Relaxed structures: amorphous SiO2/HfO2 with an oxide layer of 75% Y and 25% Ca

Each slab has the added oxide between SiO2 below and HfO2 above. Learned potentials melted, quenched and relaxed it. DFT then relaxed only its middle, for up to 12 steps.

A slab (Ca2Hf24O107Si24Y6), relaxed in r2SCAN:
163
Lattice="10.5 0 0 0 10.5 0 0 0 29" pbc="T T F"
O 8.038 7.598 5.236
O 1.297 8.131 5.322
O 9.515 9.741 5.259
O 1.614 5.299 5.439
O 1.598 0.231 5.486
O 8.597 4.931 5.622
O 2.584 2.646 5.736
O 6.602 9.758 5.715
Si 0.568 9.525 5.819
Si 8.099 9.102 5.866
O 4.185 0.449 6.197
O 0.085 3.268 6.234
Si 1.607 3.85 6.244
Si 8.619 6.443 6.2
Si 1.216 6.733 6.162
Si 2.69 1.112 6.319
O 10.165 6.702 6.602
Si 9.147 3.828 6.697
O 7.977 2.748 6.863
Si 5.559 10.349 6.855
O 0.426 9.484 7.445
O 2.138 6.81 7.497
O 8.351 9.051 7.478
O 6.371 1.012 7.602
O 7.773 6.522 7.573
O 2.039 4.202 7.762
O 2.243 1.185 7.888
O 9.152 0.88 8.063
Si 7.746 1.691 8.059
O 5.19 9.317 8.087
O 9.245 4.48 8.206
Si 9.56 9.828 8.233
Si 2.451 5.575 8.51
O 4.42 2.91 8.754
O 6.657 4.666 8.832
Si 8.066 5.465 8.753
O 4.051 5.562 8.755
Si 3.217 1.783 9.151
Si 5.081 4.327 9.266
O 7.724 2.268 9.549
O 3.919 0.446 9.742
O 1.394 5.626 9.73
O 9.454 9.185 9.707
Si 5.036 9.741 9.693
O 8.681 6.37 9.949
O 2.199 2.513 10.138
Y 0.421 3.515 10.381
O 6.367 10.229 10.403
Si 9.151 7.832 10.58
O 4.495 8.432 10.571
O 5.07 4.312 10.878
Si 1.155 6.351 11.206
O 0.116 7.568 11.199
Y 7.62 1.138 11.408
O 2.559 6.966 11.546
O 8.077 8.19 11.678
O 10.093 2.314 11.819
Si 3.955 7.667 11.883
O 0.544 5.145 12.032
Si 4.856 4.754 12.405
O 4.806 6.391 12.456
O 5.934 1.637 12.8
O 7.99 2.818 12.905
O 3.592 3.981 13.066
O 3.639 8.759 13.059
Si 7.893 8.651 13.245
Si 9.577 2.693 13.313
O 7.793 10.285 13.296
O 6.106 4.388 13.386
O 6.406 8.2 13.693
Y 5.377 10.224 13.827
Si 6.519 2.804 13.852
O 9.121 8.114 14.107
O 1.539 10.094 14.128
O 9.941 1.381 14.228
O 9.992 3.974 14.181
Y 10.197 6.282 14.327
Si 2.603 8.929 14.42
Si 3.686 3.404 14.63
O 1.94 7.488 14.794
O 5.073 2.55 14.862
O 2.429 2.459 14.956
Ca 6.111 6.365 15.017
O 8.206 5.611 15.068
O 7.489 2.65 15.252
Hf 1.064 1.066 15.4
O 3.678 9.681 15.403
O 3.884 4.71 15.558
Y 8.361 0.422 15.679
O 6.305 10.241 15.699
Hf 8.848 4.102 16.099
O 4.573 7.446 16.286
O 10.48 5.621 16.445
O 10.306 2.55 16.52
Y 2.877 6.287 16.525
O 10.378 10.214 16.46
Hf 5.12 9.258 17.036
Ca 5.875 2.482 17.205
O 7.408 4.281 17.535
O 7.674 1.11 17.622
O 4.644 0.715 17.692
O 1.86 0.987 17.735
O 6.743 8.271 17.681
O 1.827 4.435 17.985
O 1.33 7.793 18.042
Hf 0.621 2.66 18.348
Hf 0.262 5.946 18.416
Hf 0.375 9.832 18.36
O 3.745 6.194 18.793
O 9.821 4.094 18.916
O 4.037 9.205 18.886
O 8.995 6.474 19.005
Hf 3.379 0.896 19.137
O 10.075 1.132 19.136
O 4.247 2.841 19.07
O 9.16 9.269 19.059
Hf 7.887 4.56 19.444
Hf 7.592 7.951 19.371
Hf 8.092 0.785 19.474
Hf 3.131 4.379 19.549
Hf 2.802 7.839 19.552
O 7.218 2.663 19.943
O 1.731 9.705 19.933
O 1.848 2.678 19.992
O 6.727 6.133 20.023
O 6.831 9.766 20.047
O 1.528 6.101 20.063
O 2.906 0.924 21.644
O 8.157 0.923 21.648
O 2.904 4.424 21.646
O 8.156 4.423 21.65
O 2.907 7.924 21.643
O 8.158 7.922 21.648
O 0.378 0.923 21.836
O 5.629 0.924 21.84
O 0.377 4.424 21.841
O 5.627 4.421 21.84
O 0.378 7.924 21.84
O 5.631 7.922 21.839
Hf 1.492 2.675 22.127
Hf 6.744 2.674 22.133
Hf 1.492 6.175 22.127
Hf 6.743 6.172 22.131
Hf 1.494 9.674 22.125
Hf 6.745 9.673 22.13
Hf 4.157 0.922 23.23
Hf 9.409 0.922 23.231
Hf 4.156 4.421 23.231
Hf 9.407 4.423 23.234
Hf 4.157 7.922 23.227
Hf 9.408 7.923 23.233
O 2.861 2.675 23.602
O 8.113 2.675 23.607
O 2.86 6.178 23.601
O 8.111 6.175 23.606
O 2.862 9.677 23.6
O 8.112 9.676 23.605
O 0.055 2.672 23.654
O 5.303 2.672 23.657
O 0.054 6.174 23.655
O 5.302 6.171 23.652
O 0.055 9.674 23.653
O 5.303 9.672 23.653

A slab (Ca2Hf24O107Si24Y6), relaxed in r2SCAN:
163
Lattice="10.5 0 0 0 10.5 0 0 0 29" pbc="T T F"
O 3.55 8.438 5.244
O 6.117 7.909 5.306
O 0.806 8.001 5.439
O 8.722 7.001 5.477
O 2.307 5.9 5.685
O 5.354 0.035 5.903
O 6.654 5.325 5.946
Si 2.321 7.546 5.866
Si 4.986 8.916 5.931
Si 7.18 6.887 6.036
O 6.625 2.439 6.308
Si 10.06 7.42 6.343
Si 6.469 0.862 6.828
O 7.717 10.283 6.772
O 0.992 3.598 6.879
Si 6.401 3.985 6.889
Si 1.484 5.181 6.934
O 0.138 6.085 7.103
O 9.618 8.591 7.394
O 4.889 4.062 7.459
O 7.299 7.582 7.522
O 2.421 7.739 7.481
O 4.834 8.659 7.537
Si 8.091 9.01 7.759
O 7.447 4.266 8.088
Si 1.266 2.675 8.214
O 2.571 5.163 8.16
O 0.709 1.144 8.327
Si 3.432 8.661 8.331
O 2.777 10.134 8.324
O 2.889 2.609 8.405
O 6.251 1.048 8.453
Si 3.678 4.028 8.525
Si 1.57 0.119 9.242
O 7.834 9.549 9.241
O 0.75 3.427 9.642
Si 7.4 5.003 9.585
Si 6.843 0.23 9.744
O 3.652 8.157 9.795
O 5.95 5.679 9.934
O 0.623 9.463 9.87
O 4.203 3.841 10.028
O 8.497 6.126 10.043
O 2.331 0.774 10.495
O 7.493 3.765 10.614
O 7.733 1.181 10.683
O 5.716 10.088 10.73
Si 4.825 5.028 10.926
O 3.518 5.966 11.103
Si 3.34 7.537 11.232
Si 0.544 3.487 11.273
O 7.069 7.923 11.354
Si 0.57 8.875 11.388
Si 8.09 2.547 11.454
Si 8.418 7.011 11.471
O 9.679 8.091 11.535
O 9.667 2.711 11.588
O 1.849 7.921 11.677
Si 5.917 8.897 11.865
O 0.676 4.933 11.989
Si 2.105 0.92 12.073
O 1.562 2.489 12.15
O 4.506 8.14 12.166
O 5.218 4.479 12.355
O 0.954 10.184 12.428
O 8.243 6.055 12.736
O 7.448 2.515 12.935
O 3.42 0.884 12.959
O 6.247 9.582 13.269
Ca 3.214 3.604 13.39
Y 5.746 1.201 13.528
Si 0.852 5.601 13.584
Y 6.94 4.633 13.784
O 2.468 5.604 13.803
O 0.364 7.11 13.944
O 0.123 4.497 14.543
O 4.965 2.839 14.55
Y 1.503 9.166 14.78
O 3.439 8.269 15.19
O 5.658 5.34 15.331
Y 5.581 9.025 15.384
O 6.459 0.623 15.521
Y 3.676 6.106 15.608
O 0.76 0.826 15.676
Y 9.729 2.809 15.671
O 8.023 4.311 15.682
Ca 9.362 6.753 15.751
O 3.138 3.926 15.89
Si 4.204 2.688 16.01
O 7.261 7.931 15.973
O 3.527 1.228 16.132
O 0.485 8.407 16.406
O 5.437 2.877 17.112
Hf 6.564 4.823 17.106
Hf 1.782 1.068 17.375
O 0.377 2.992 17.434
Hf 6.83 0.873 17.495
O 8.311 2.281 17.463
O 5.419 6.549 17.464
O 5.5 9.54 17.523
O 0.298 6.028 17.673
O 2.84 6.197 17.697
O 8.031 6.155 17.78
O 2.564 9.684 17.777
O 8.095 9.779 17.827
Hf 1.562 7.855 17.993
Hf 6.931 7.987 18.041
O 2.816 2.73 18.086
Hf 1.666 4.453 18.186
O 0.233 0.751 18.785
O 5.504 4.517 19.014
O 5.546 1.06 19.065
Hf 9.487 2.658 19.172
Hf 4.371 6.277 19.249
Hf 4.194 9.734 19.193
Hf 4.409 2.731 19.287
Hf 9.463 6.048 19.26
O 0.166 8.092 19.311
Hf 9.46 9.789 19.308
O 5.492 7.997 19.547
O 0.298 4.357 19.602
O 8.312 4.33 19.652
O 3.035 4.577 19.745
O 2.968 7.943 19.658
O 8.233 7.897 19.693
O 3.12 0.903 19.764
O 8.332 1.01 19.784
O 4.186 2.704 21.372
O 9.435 2.701 21.37
O 4.187 6.193 21.37
O 9.435 6.198 21.37
O 4.189 9.694 21.366
O 9.441 9.696 21.369
O 1.656 2.697 21.561
O 6.906 2.698 21.564
O 1.657 6.196 21.561
O 6.907 6.196 21.566
O 1.661 9.697 21.568
O 6.912 9.695 21.558
Hf 8.024 0.948 21.846
Hf 2.776 7.945 21.848
Hf 2.773 0.948 21.851
Hf 2.776 4.447 21.852
Hf 8.025 4.447 21.852
Hf 8.027 7.946 21.852
Hf 5.441 9.694 22.95
Hf 0.187 2.697 22.955
Hf 5.438 2.696 22.957
Hf 0.189 6.196 22.955
Hf 5.438 6.195 22.958
Hf 0.188 9.695 22.957
O 4.141 0.949 23.322
O 9.389 0.95 23.323
O 4.142 4.454 23.331
O 9.393 4.454 23.328
O 4.145 7.947 23.32
O 9.395 7.948 23.327
O 1.332 0.948 23.38
O 6.583 0.944 23.371
O 1.336 4.444 23.378
O 6.586 4.443 23.382
O 1.338 7.944 23.378
O 6.588 7.948 23.378

A slab (Ca2Hf24O107Si24Y6), relaxed in r2SCAN:
163
Lattice="10.5 0 0 0 10.5 0 0 0 29" pbc="T T F"
O 10.174 3.996 5.301
O 0.719 6.55 5.368
O 10.313 9.225 5.461
O 7.575 3.194 5.602
O 9.475 1.37 5.692
O 2.319 4.42 5.679
O 6.128 1.006 5.778
Si 0.816 5 5.933
Si 9.132 2.937 6.009
O 4.923 3.544 5.953
Si 0.765 8.012 6.072
O 2.261 8.677 6.132
O 4.152 6.164 6.221
Si 10.264 0.127 6.345
Si 6.217 2.586 6.28
O 5.412 8.695 6.355
O 3.888 0.28 6.532
Si 3.755 4.588 6.452
O 1.303 0.606 6.561
Si 5.433 10.312 6.673
Si 2.505 10.096 6.934
Si 4.936 7.294 7.098
O 0.504 5.069 7.531
O 6.242 6.45 7.545
O 9.269 3.171 7.613
O 0.287 7.834 7.616
O 9.679 10.195 7.808
O 6.409 2.52 7.905
O 3.454 4.271 8.015
O 8.171 8.088 7.966
O 6.099 10.469 8.156
Si 9.75 4.507 8.398
O 4.032 7.667 8.402
Si 9.619 8.668 8.366
O 8.523 5.543 8.524
Si 7.463 6.754 8.538
O 2.544 9.824 8.526
Si 6.594 1.3 8.966
O 8.166 1.409 9.44
Si 3.237 8.671 9.398
Si 3.516 4.174 9.636
O 9.954 3.748 9.836
O 9.809 8.686 9.951
O 6.928 6.814 10.057
O 5.014 4.309 10.208
O 2.645 5.419 10.226
O 5.715 1.704 10.255
Si 8.714 2.728 10.267
O 2.969 2.773 10.273
O 2.074 7.933 10.314
O 7.454 3.7 10.47
O 4.298 9.217 10.494
Si 5.972 3.203 10.93
Si 2.469 6.63 11.252
Si 7.184 6.892 11.646
O 1.224 1.483 11.695
O 9.132 2.147 11.699
Si 2.53 2.474 11.826
Y 10.268 8.414 11.909
Si 4.675 8.524 11.913
O 3.843 7.098 12.003
O 6.3 8.246 12.025
O 8.701 7.088 12.089
O 1.208 6.534 12.316
O 2.049 3.903 12.402
O 5.879 3.061 12.49
Si 10.385 1.687 12.56
O 6.562 5.717 12.563
O 10.005 0.131 12.993
O 3.464 1.81 12.956
O 4.473 9.444 13.178
Hf 0.817 4.846 13.592
O 0.021 2.758 13.78
Si 6.156 5.502 14.132
Ca 6.494 9.347 14.105
Y 4.969 2.817 14.331
O 4.601 5.084 14.324
O 8.836 8.822 14.274
Ca 3.257 0.158 14.502
O 9.601 5.157 14.53
Si 9.451 10.3 14.552
O 6.997 4.328 14.905
O 6.319 6.978 14.889
O 2.548 8.445 14.905
O 8.349 0.895 15
O 5.683 0.838 15.11
O 1.968 5.11 15.14
Y 8.57 6.812 15.445
O 0.326 10.394 15.37
Y 8.978 3.158 15.505
Y 3.598 6.62 15.597
O 3.304 2.283 15.977
O 10.497 7.348 16.209
Hf 1.268 8.912 16.306
Hf 6.819 0.597 16.765
O 0.298 3.029 16.756
Hf 2.134 3.805 16.797
O 8.005 9.443 17.027
O 5.125 9.794 17.173
O 8.129 2.144 17.396
O 3.649 5.213 17.365
O 2.407 10.247 17.38
O 8.707 5.869 17.498
O 2.35 7.479 17.451
Hf 3.735 1.277 17.797
O 5.624 1.941 17.907
Hf 0.054 6.785 18.169
O 0.084 9.008 18.205
O 1.167 5.097 18.317
O 2.508 2.671 18.468
Y 0.222 2.241 18.932
Hf 8.591 9.326 18.935
Hf 2.828 6.173 18.976
O 6.792 7.66 18.951
Hf 5.415 9.148 18.989
O 6.84 0.088 19.103
Hf 7.324 2.417 19.211
Hf 7.621 5.8 19.18
O 6.45 4.213 19.261
Hf 1.926 9.417 19.314
O 3.973 0.086 19.548
O 9.189 0.659 19.58
O 9.075 3.776 19.596
O 9.186 7.33 19.62
O 4.12 7.617 19.613
O 1.357 7.375 19.715
O 1.204 0.54 19.813
O 2.756 2.211 21.243
O 8.007 2.213 21.248
O 2.747 5.697 21.246
O 7.997 5.697 21.248
O 2.754 9.201 21.245
O 8.006 9.201 21.246
O 0.03 2.203 21.438
O 5.281 2.206 21.441
O 0.024 5.699 21.442
O 5.273 5.705 21.447
O 0.03 9.198 21.434
O 5.276 9.202 21.442
Hf 9.417 0.45 21.728
Hf 4.166 0.456 21.73
Hf 9.407 3.95 21.734
Hf 4.16 3.954 21.733
Hf 9.412 7.448 21.73
Hf 4.16 7.452 21.733
Hf 1.498 2.202 22.826
Hf 6.748 2.205 22.83
Hf 1.492 5.698 22.83
Hf 6.744 5.703 22.834
Hf 1.496 9.198 22.826
Hf 6.746 9.202 22.828
O 2.788 0.454 23.194
O 8.04 0.455 23.195
O 2.784 3.951 23.204
O 8.034 3.954 23.209
O 2.784 7.45 23.201
O 8.037 7.45 23.199
O 0.349 0.448 23.253
O 5.6 0.454 23.256
O 0.342 3.949 23.26
O 5.593 3.954 23.262
O 0.345 7.451 23.258
O 5.595 7.457 23.263

A slab (Ca2Hf24O107Si24Y6), relaxed in r2SCAN:
163
Lattice="10.5 0 0 0 10.5 0 0 0 29" pbc="T T F"
O 3.506 0.895 5.068
O 6.03 0.002 5.195
O 0.724 1.404 5.218
O 8.492 1.073 5.296
O 3.828 8.836 5.507
Si 4.524 10.298 5.731
Si 2.151 1.126 5.951
Si 7.138 0.727 6.141
Si 9.848 1.529 6.075
O 7.426 4.479 6.124
O 1.508 7.546 6.068
O 4.62 3.964 6.18
O 1.972 4.996 6.277
O 9.909 5.659 6.358
O 9.697 3.078 6.482
Si 2.565 8.672 6.551
O 6.497 2.115 6.711
Si 0.924 6.165 6.742
O 1.912 10.171 6.673
O 2.488 2.455 6.847
Si 6.124 3.7 6.783
Si 3.104 3.962 6.847
Si 8.919 4.444 6.83
O 7.571 10.186 7.324
O 4.598 0.019 7.369
O 9.974 0.565 7.388
O 3.237 8.404 8.025
Si 8.942 10.105 8.207
O 6.092 4.233 8.326
O 3.309 4.565 8.312
O 0.801 6.593 8.311
O 8.658 4.427 8.448
O 9.435 8.549 8.441
Si 4.135 9.627 8.654
Si 10.403 7.538 9.285
O 5.511 9.082 9.285
Si 7.337 4.073 9.354
O 8.762 0.316 9.637
O 3.353 10.455 9.772
Si 3.423 4.964 9.851
O 7.366 2.574 9.996
O 3.845 6.508 10.149
O 0.935 8.358 10.195
O 9.518 6.591 10.304
O 7.211 5.282 10.423
O 1.981 4.649 10.606
O 7.394 8.033 10.649
Si 7.882 1.169 10.693
O 4.493 4.062 10.711
O 2.19 1.992 10.814
Si 6.17 9.086 10.751
Si 8.008 6.59 10.984
O 6.722 0.078 11.149
Si 2.971 0.606 11.227
Si 1.902 3.338 11.605
Si 4.018 7.138 11.655
O 5.058 8.385 11.737
Si 1.337 8.637 11.744
O 8.796 1.603 11.936
O 1.814 10.148 11.876
O 4.124 0.87 12.248
O 0.393 3.377 12.178
O 2.55 7.597 12.154
Si 4.492 4.262 12.341
Ca 10.382 5.699 12.595
O 4.546 5.904 12.606
O 8.16 6.333 12.553
O 0.101 8.241 12.684
O 3 3.683 12.801
Si 9.722 2.443 13
O 5.673 3.611 13.174
O 8.891 3.686 13.602
O 10.448 1.446 13.984
Y 7.242 4.975 14.05
Ca 4.803 1.575 14.192
O 10.202 6.285 14.659
Hf 10.092 8.235 14.668
O 8.352 8.824 15.261
O 0.825 9.205 15.781
O 5.705 5.275 15.856
Y 0.338 0.933 16.041
O 4.415 2.777 15.989
O 5.324 0.348 16.075
O 8.201 5.031 16.051
Y 10.46 4.8 16.353
O 1.757 5.937 16.441
O 8.714 1.508 16.482
O 1.299 2.9 16.517
Y 3.502 4.679 16.455
Y 7.335 10.298 16.457
Si 6.881 5.125 16.956
Hf 4.716 1.608 17.549
O 2.868 0.866 17.928
O 6.917 3.879 18.024
O 6.842 6.395 18.026
Y 1.533 7.55 17.956
O 3.89 6.092 18.099
O 10.006 6.316 18.058
O 6.756 1.206 18.199
O 10.421 1.143 18.298
O 3.463 8.721 18.328
O 6.834 8.947 18.295
O 10.067 8.922 18.294
O 3.357 3.499 18.366
O 10.196 3.693 18.389
Hf 8.578 2.238 18.473
Hf 1.562 2.42 18.633
Hf 5.091 7.617 18.747
Hf 8.568 7.643 18.756
O 1.625 6.071 19.649
O 4.852 0.823 19.658
Hf 3.432 4.95 19.836
Hf 10.344 5.095 19.838
Hf 3.164 10.177 19.784
O 8.524 0.846 19.939
Hf 6.774 4.875 19.938
Hf 10.357 10.218 19.855
Hf 6.666 10.382 19.873
O 1.58 0.943 20.121
O 8.517 6.153 20.115
O 5.177 6.246 20.195
O 1.488 8.896 20.241
O 8.408 3.557 20.256
O 1.543 3.662 20.294
O 5.124 3.716 20.338
O 5.109 8.901 20.335
O 8.524 8.863 20.352
O 3.284 4.796 21.965
O 6.789 4.795 21.961
O 10.299 4.796 21.965
O 3.293 10.045 21.973
O 6.796 10.046 21.974
O 10.298 10.047 21.969
O 3.296 2.269 22.166
O 6.8 2.27 22.163
O 10.298 2.269 22.168
O 3.292 7.52 22.166
O 6.793 7.52 22.157
O 10.292 7.521 22.16
Hf 5.046 3.386 22.447
Hf 8.549 3.384 22.45
Hf 1.546 3.387 22.453
Hf 1.542 8.637 22.454
Hf 5.043 8.637 22.457
Hf 8.544 8.637 22.453
Hf 6.791 6.05 23.546
Hf 3.297 0.8 23.556
Hf 6.799 0.803 23.556
Hf 10.298 0.798 23.557
Hf 3.289 6.048 23.55
Hf 10.292 6.051 23.55
O 1.543 4.757 23.927
O 5.039 4.756 23.916
O 8.543 4.759 23.917
O 1.545 10.006 23.928
O 5.046 10.007 23.93
O 8.551 10.007 23.927
O 1.549 1.949 23.984
O 5.05 1.949 23.976
O 8.547 1.95 23.983
O 1.538 7.2 23.98
O 5.044 7.197 23.978
O 8.539 7.199 23.977

A slab (Ca2Hf24O107Si24Y6), relaxed in r2SCAN:
163
Lattice="10.5 0 0 0 10.5 0 0 0 29" pbc="T T F"
O 4.682 3.587 5.34
O 3.889 1.062 5.424
O 5.248 6.187 5.417
O 7.399 4.626 5.452
O 4.439 8.883 5.514
O 2.062 2.992 5.777
Si 5.783 4.693 5.835
O 0.279 1.008 5.856
O 9.86 3.636 6.028
Si 3.622 2.554 6.063
O 8.658 9.953 6.113
O 9.553 6.292 6.186
Si 5.192 7.603 6.212
Si 4.602 10.347 6.221
Si 0.587 2.57 6.348
O 6.201 0.14 6.389
Si 8.778 4.847 6.352
O 6.732 8.081 6.489
O 0.325 8.695 6.623
Si 10.162 10.208 6.654
Si 7.301 9.563 6.891
Si 10.303 7.266 7.277
O 5.727 4.439 7.428
O 4.367 7.405 7.582
O 3.867 2.398 7.682
O 4.069 10.345 7.766
O 8.222 4.952 7.899
O 1.017 6.368 7.893
O 0.714 2.523 7.964
O 10.142 0.188 8.208
O 9.318 7.638 8.521
O 7.586 9.566 8.494
Si 6.739 4.906 8.585
Si 4.22 1.172 8.708
Si 10.347 1.604 8.975
O 8.839 2.189 9.135
Si 4.479 6.776 9.056
O 3.244 5.703 9.172
Si 1.64 5.95 9.35
O 5.974 6.146 9.262
O 5.672 1.07 9.488
Si 8.47 8.619 9.542
O 6.711 3.758 9.715
O 3.195 1.444 9.926
O 0.935 4.585 9.994
Si 7.98 2.939 10.247
O 4.312 7.844 10.246
O 0.591 1.601 10.364
O 1.365 7.064 10.467
O 7.736 7.638 10.546
O 9.349 9.646 10.522
O 8.871 4.113 10.896
Si 6.155 0.918 11.042
Si 10.42 4.513 11.251
O 7.407 1.925 11.364
Si 3.449 1.036 11.473
O 3.481 9.966 11.457
O 6.506 9.973 11.545
Si 3.929 8.432 11.722
O 10.094 5.993 11.789
Si 0.727 1.799 11.937
O 4.925 1.607 11.953
Y 7.871 6.145 12.072
Si 1.087 7.061 12.13
Si 9.719 9.654 12.11
O 0.289 3.32 12.323
O 2.294 1.71 12.388
O 2.679 7.728 12.413
O 0.235 8.457 12.466
O 10.451 0.569 12.589
O 5.141 8.346 12.767
Si 6.693 9.121 13.011
O 8.457 9.651 13.104
O 1.242 6.202 13.496
O 7.237 7.589 13.464
O 7.254 4.731 13.611
Y 5.872 2.97 13.983
O 6.362 10.096 14.281
O 2.806 9.865 14.61
Y 1.926 7.909 14.725
Ca 1.917 1.27 14.944
O 4.719 4.642 14.852
O 4.172 1.929 15.129
Ca 9.088 3.688 15.05
Y 5.898 6.58 15.074
O 10.329 1.871 15.422
O 7.262 2.504 15.459
Y 8.625 9.747 15.509
O 4.137 7.718 15.661
Y 4.655 10.047 15.664
O 10.401 8.468 15.77
O 7.216 8.198 16.14
Hf 3.793 3.584 16.28
O 1.819 6.665 16.568
O 1.87 3.162 16.743
O 1.699 0.566 17.203
O 5.932 0.647 17.218
O 8.808 0.704 17.312
O 9.044 3.366 17.324
Hf 0.243 2.048 17.404
O 5.379 3.326 17.441
O 8.992 6.079 17.393
Hf 7.188 2.3 17.496
O 5.708 6.373 17.467
Hf 0.204 7.343 17.517
O 3.475 5.129 17.566
Hf 3.522 7.234 17.609
Hf 7.443 7.421 17.991
O 4.154 9.218 17.961
O 9.285 8.568 18.263
O 1.776 8.336 18.466
Hf 2.121 10.241 18.908
O 0.385 3.489 19.027
O 7.22 3.761 19.008
Hf 9.079 4.704 18.957
Hf 5.332 4.789 18.983
Hf 5.465 10.383 18.985
Hf 2.122 4.575 19.115
O 6.99 9.037 19.094
Hf 8.793 10.265 19.089
O 0.212 0.676 19.346
O 0.329 6.085 19.314
O 3.731 0.821 19.51
O 7.23 1.102 19.454
O 3.779 6.399 19.529
O 3.743 3.653 19.599
O 7.356 6.168 19.553
O 2.004 5.045 21.14
O 5.503 5.045 21.14
O 8.998 5.047 21.143
O 2.013 10.296 21.137
O 5.515 10.295 21.141
O 9.009 10.297 21.137
O 2.006 2.325 21.33
O 5.507 2.323 21.337
O 9.006 2.327 21.334
O 2.007 7.574 21.334
O 5.51 7.574 21.337
O 9.008 7.575 21.335
Hf 0.256 1.212 21.616
Hf 3.756 1.211 21.62
Hf 7.257 1.21 21.623
Hf 0.256 6.461 21.623
Hf 3.757 6.461 21.621
Hf 7.256 6.46 21.625
Hf 2.004 3.796 22.724
Hf 5.503 3.799 22.726
Hf 9.004 3.797 22.727
Hf 2.01 9.049 22.722
Hf 5.512 9.048 22.727
Hf 9.01 9.048 22.724
O 0.256 2.65 23.147
O 3.751 2.653 23.146
O 0.249 5.093 23.097
O 3.752 5.096 23.098
O 7.247 5.093 23.101
O 3.759 7.904 23.146
O 0.26 10.344 23.09
O 3.761 10.347 23.098
O 7.263 10.344 23.1
O 7.255 2.65 23.151
O 0.261 7.902 23.151
O 7.261 7.901 23.152

A slab (Ca2Hf24O107Si24Y6), relaxed in r2SCAN:
163
Lattice="10.5 0 0 0 10.5 0 0 0 29" pbc="T T F"
O 6.951 3.549 5.194
O 6.337 0.711 5.264
O 8.089 6.135 5.52
O 4.456 2.57 5.565
O 9.718 8.455 5.577
Si 6.037 2.273 5.706
O 7.079 8.586 5.746
O 1.895 8.942 5.728
O 0.237 0.528 5.871
Si 8.378 7.651 6.112
O 2.039 2.406 6.201
Si 7.242 4.876 6.166
Si 0.393 9.435 6.17
O 4.548 9.423 6.236
Si 6.135 9.835 6.185
O 3.613 6.975 6.256
O 5.799 5.492 6.56
Si 3.227 8.515 6.583
O 9.952 2.892 6.692
Si 0.662 1.818 6.777
Si 3.451 2.865 6.82
O 3.433 4.455 7.102
Si 4.321 5.8 7.126
O 6.229 2.314 7.303
O 8.01 4.345 7.511
O 8.595 7.397 7.699
O 6.647 10.227 7.683
O 0.296 9.447 7.783
Si 8.977 3.139 7.975
O 3.767 2.085 8.238
O 2.76 8.645 8.157
Si 6.831 1.205 8.304
O 0.946 1.65 8.388
O 8.358 1.677 8.406
O 4.397 6.359 8.623
Si 1.286 8.733 8.845
O 0.512 7.299 9.021
Si 9.289 7.229 9.174
O 9.822 3.463 9.326
Si 4.775 2.553 9.499
O 5.561 3.898 9.498
O 5.849 1.243 9.589
Si 0.675 2.618 9.673
O 8.619 5.983 9.88
O 1.843 3.697 9.957
O 8.953 8.615 10
Si 4.309 6.658 10.204
O 1.502 9.684 10.174
Ca 3.952 10.26 10.19
O 4.367 8.225 10.544
O 2.859 6.069 10.655
O 3.903 2.158 10.841
O 0.543 1.598 10.919
Y 7.117 4.748 11.019
Si 2.06 4.775 11.171
O 5.507 6.2 11.223
Si 0.805 0.076 11.409
Si 9.007 8.657 11.634
O 0.613 5.098 11.733
O 9.935 9.988 11.971
O 9.937 7.424 12.102
Si 4.224 3.002 12.262
O 5.718 3.462 12.32
O 3.024 4.133 12.342
O 7.568 8.695 12.313
O 4.524 10.05 12.413
O 1.966 0.128 12.536
Y 5.558 8.081 12.548
O 8.552 5.13 12.58
Si 9.956 5.878 12.599
Si 3.405 0.264 13.3
O 3.77 1.889 13.414
O 0.111 5.973 14.084
O 4.49 7.618 14.528
O 3.4 10.327 14.837
Y 3.231 5.728 15.187
O 4.511 4.171 15.27
O 9.762 8.434 15.405
O 8.353 0.193 15.543
Ca 9.823 1.86 15.71
Y 4.428 2.13 15.664
O 8.98 3.982 15.739
O 7.006 8.227 15.685
Si 8.337 9.14 15.838
O 0.984 0.055 15.91
O 5.676 0.321 15.873
O 1.43 4.352 15.921
Hf 10.173 5.452 15.891
O 1.676 7.691 15.944
Hf 4.745 9.116 15.895
Si 0.671 8.974 16.038
O 3.07 2.16 17.424
Y 7.375 4.066 17.396
O 8.645 6.09 17.358
O 5.742 2.432 17.54
O 3.191 5.819 17.505
O 8.427 9.106 17.542
O 3.211 9.247 17.494
O 8.487 2.148 17.559
Y 7.063 0.559 17.668
O 0.599 2.211 17.731
O 5.954 5.835 17.664
O 0.572 9.032 17.736
O 0.637 5.774 17.812
O 5.726 8.978 17.756
Hf 1.861 0.514 17.936
Hf 1.859 3.939 17.925
Hf 7.142 7.437 17.999
Hf 1.997 7.414 18.1
Hf 9.655 2.245 19.215
Hf 4.595 2.299 19.208
O 8.649 4.08 19.237
Hf 4.643 5.68 19.196
O 3.377 3.979 19.268
Hf 9.721 5.779 19.285
Hf 4.481 9.3 19.306
Hf 9.677 9.256 19.304
O 3.333 0.523 19.353
O 8.642 0.44 19.454
O 3.436 7.492 19.471
O 8.58 7.496 19.518
O 0.68 0.391 19.605
O 5.832 0.499 19.632
O 0.664 3.975 19.649
O 5.849 3.988 19.709
O 5.948 7.427 19.719
O 0.684 7.476 19.716
O 10.009 2.227 21.347
O 10.009 5.728 21.348
O 10.009 9.227 21.349
O 4.757 2.228 21.354
O 4.758 5.727 21.354
O 4.759 9.227 21.353
O 2.036 2.222 21.549
O 7.284 2.223 21.549
O 2.036 5.723 21.547
O 7.285 5.723 21.548
O 2.037 9.223 21.545
O 7.287 9.222 21.549
Hf 0.924 0.472 21.833
Hf 6.173 0.471 21.838
Hf 0.924 3.973 21.832
Hf 6.172 3.973 21.838
Hf 0.923 7.473 21.831
Hf 6.173 7.473 21.838
Hf 3.509 2.221 22.938
Hf 8.761 2.222 22.933
Hf 3.508 5.722 22.938
Hf 8.76 5.722 22.934
Hf 3.508 9.221 22.936
Hf 8.761 9.221 22.935
O 4.804 0.474 23.31
O 10.056 0.476 23.305
O 4.805 3.974 23.312
O 10.056 3.974 23.304
O 4.804 7.475 23.311
O 10.057 7.475 23.306
O 2.364 0.472 23.36
O 7.616 0.472 23.361
O 2.363 3.973 23.36
O 7.616 3.973 23.36
O 2.363 7.472 23.359
O 7.615 7.472 23.362
